Relaxed structures: YInO3

Biaxial strain was applied to YInO3 in the (010) plane. Positive strain is tensile. The atoms and the rest of the lattice relaxed, so that the only stress is the imposed one.

YInO3 (Pnma), -1.6% biaxial strain in the (010) plane, relaxed in r2SCAN:
{"group": "Pnma", "cell": {"a": 5.715, "b": 8.309, "c": 5.396}, "sites": [["In", "4a", 0, 0, 0], ["O", "4c", 0.0667, 0.75, 0.1418], ["O", "8d", 0.1946, 0.5777, 0.6894], ["Y", "4c", 0.0651, 0.25, 0.473]]}

YInO3 (Pnma), -1.6% biaxial strain in the (010) plane, relaxed in PBEsol:
{"group": "Pnma", "cell": {"a": 5.697, "b": 8.32, "c": 5.373}, "sites": [["In", "4a", 0, 0, 0], ["O", "4c", 0.0685, 0.75, 0.1444], ["O", "8d", 0.1952, 0.5798, 0.6901], ["Y", "4c", 0.0661, 0.25, 0.4715]]}

YInO3 (Pnma), -1.6% biaxial strain in the (010) plane, relaxed in r2SCAN+D3(BJ):
{"group": "Pnma", "cell": {"a": 5.708, "b": 8.261, "c": 5.383}, "sites": [["In", "4a", 0, 0, 0], ["O", "4c", 0.0662, 0.75, 0.1415], ["O", "8d", 0.1938, 0.5771, 0.6882], ["Y", "4c", 0.0659, 0.25, 0.4733]]}

YInO3 (Pnma), -0.8% biaxial strain in the (010) plane, relaxed in r2SCAN:
{"group": "Pnma", "cell": {"a": 5.761, "b": 8.211, "c": 5.44}, "sites": [["In", "4a", 0, 0, 0], ["O", "4c", 0.068, 0.75, 0.1426], ["O", "8d", 0.1931, 0.5762, 0.6885], ["Y", "4c", 0.065, 0.25, 0.4749]]}

YInO3 (Pnma), -0.8% biaxial strain in the (010) plane, relaxed in PBEsol:
{"group": "Pnma", "cell": {"a": 5.743, "b": 8.217, "c": 5.417}, "sites": [["In", "4a", 0, 0, 0], ["O", "4c", 0.0698, 0.75, 0.1454], ["O", "8d", 0.1937, 0.5782, 0.6891], ["Y", "4c", 0.066, 0.25, 0.4733]]}

YInO3 (Pnma), -0.8% biaxial strain in the (010) plane, relaxed in r2SCAN+D3(BJ):
{"group": "Pnma", "cell": {"a": 5.755, "b": 8.165, "c": 5.427}, "sites": [["In", "4a", 0, 0, 0], ["O", "4c", 0.0675, 0.75, 0.1424], ["O", "8d", 0.1924, 0.5756, 0.6874], ["Y", "4c", 0.0658, 0.25, 0.4752]]}

YInO3 (Pnma), +0.8% biaxial strain in the (010) plane, relaxed in r2SCAN:
{"group": "Pnma", "cell": {"a": 5.854, "b": 8.03, "c": 5.528}, "sites": [["In", "4a", 0, 0, 0], ["O", "4c", 0.07, 0.75, 0.1431], ["O", "8d", 0.1891, 0.5726, 0.6857], ["Y", "4c", 0.0647, 0.25, 0.4795]]}

YInO3 (Pnma), +0.8% biaxial strain in the (010) plane, relaxed in PBEsol:
{"group": "Pnma", "cell": {"a": 5.836, "b": 8.023, "c": 5.504}, "sites": [["In", "4a", 0, 0, 0], ["O", "4c", 0.0721, 0.75, 0.1463], ["O", "8d", 0.1895, 0.5744, 0.686], ["Y", "4c", 0.0657, 0.25, 0.4779]]}

YInO3 (Pnma), +0.8% biaxial strain in the (010) plane, relaxed in r2SCAN+D3(BJ):
{"group": "Pnma", "cell": {"a": 5.847, "b": 7.989, "c": 5.514}, "sites": [["In", "4a", 0, 0, 0], ["O", "4c", 0.0698, 0.75, 0.1432], ["O", "8d", 0.1887, 0.5721, 0.6848], ["Y", "4c", 0.0654, 0.25, 0.4798]]}

YInO3 (Pnma), +1.6% biaxial strain in the (010) plane, relaxed in r2SCAN:
{"group": "Pnma", "cell": {"a": 5.901, "b": 7.946, "c": 5.572}, "sites": [["In", "4a", 0, 0, 0], ["O", "4c", 0.071, 0.75, 0.1428], ["O", "8d", 0.1865, 0.5704, 0.6836], ["Y", "4c", 0.0643, 0.25, 0.4826]]}

YInO3 (Pnma), +1.6% biaxial strain in the (010) plane, relaxed in PBEsol:
{"group": "Pnma", "cell": {"a": 5.882, "b": 7.933, "c": 5.548}, "sites": [["In", "4a", 0, 0, 0], ["O", "4c", 0.0731, 0.75, 0.1461], ["O", "8d", 0.1867, 0.5721, 0.6838], ["Y", "4c", 0.0654, 0.25, 0.481]]}

YInO3 (Pnma), +1.6% biaxial strain in the (010) plane, relaxed in r2SCAN+D3(BJ):
{"group": "Pnma", "cell": {"a": 5.894, "b": 7.908, "c": 5.558}, "sites": [["In", "4a", 0, 0, 0], ["O", "4c", 0.0708, 0.75, 0.143], ["O", "8d", 0.1863, 0.57, 0.683], ["Y", "4c", 0.065, 0.25, 0.4826]]}

YInO3 (Pnma), +1.6% biaxial strain in the (010) plane, other dimensions held, relaxed in r2SCAN:
{"group": "Pnma", "cell": {"a": 5.901, "b": 8.119, "c": 5.572}, "sites": [["In", "4a", 0, 0, 0], ["O", "4c", 0.0711, 0.75, 0.1432], ["O", "8d", 0.1896, 0.5733, 0.6873], ["Y", "4c", 0.063, 0.25, 0.4795]]}

YInO3 (Pnma), +1.6% biaxial strain in the (010) plane, other dimensions held, relaxed in PBEsol:
{"group": "Pnma", "cell": {"a": 5.882, "b": 8.118, "c": 5.548}, "sites": [["In", "4a", 0, 0, 0], ["O", "4c", 0.0733, 0.75, 0.1466], ["O", "8d", 0.1902, 0.5755, 0.6881], ["Y", "4c", 0.064, 0.25, 0.4777]]}

YInO3 (Pnma), +1.6% biaxial strain in the (010) plane, other dimensions held, relaxed in r2SCAN+D3(BJ):
{"group": "Pnma", "cell": {"a": 5.894, "b": 8.075, "c": 5.558}, "sites": [["In", "4a", 0, 0, 0], ["O", "4c", 0.0708, 0.75, 0.1431], ["O", "8d", 0.189, 0.5727, 0.6863], ["Y", "4c", 0.0637, 0.25, 0.4799]]}
